Relaxed structures from a DFT study of a 4-layer stack of WSe2 in AbA BcB AbA BcB stacking; sites lettered from the bottom, anions in capitals

They can include metastable forms, forms that only their symmetry keeps from distorting, and reference structures, such as a clean host or a free molecule. Many lattices were held, and may come from another functional.

A free-standing sheet (8 Se and 4 W atoms), relaxed in r2SCAN+rVV10:
12
Lattice="2.8606 -1.6516 0 2.8606 1.6516 0 0 0 37" pbc="T T F"
Se 0 0 6.91
W 1.907 0 8.577
Se 0 0 10.245
Se 1.907 0 13.527
W 3.814 0 15.194
Se 1.907 0 16.862
Se 0 0 20.138
W 1.907 0 21.806
Se 0 0 23.474
Se 1.907 0 26.755
W 3.814 0 28.423
Se 1.907 0 30.09

A free-standing sheet (8 Se and 4 W atoms), relaxed in rev-vdW-DF2:
12
Lattice="2.857 -1.6495 0 2.857 1.6495 0 0 0 38" pbc="T T F"
Se 0 0 7.475
W 1.905 0 9.161
Se 0 0 10.85
Se 1.905 0 14.032
W 3.809 0 15.72
Se 1.905 0 17.407
Se 0 0 20.591
W 1.905 0 22.279
Se 0 0 23.968
Se 1.905 0 27.152
W 3.809 0 28.839
Se 1.905 0 30.526

A free-standing sheet (8 Se and 4 W atoms), relaxed in LDA:
12
Lattice="2.8167 -1.6262 0 2.8167 1.6262 0 0 0 37" pbc="T T F"
Se 0 0 7.188
W 1.878 0 8.857
Se 0 0 10.531
Se 1.878 0 13.61
W 3.756 0 15.283
Se 1.878 0 16.955
Se 0 0 20.043
W 1.878 0 21.716
Se 0 0 23.389
Se 1.878 0 26.471
W 3.756 0 28.143
Se 1.878 0 29.814
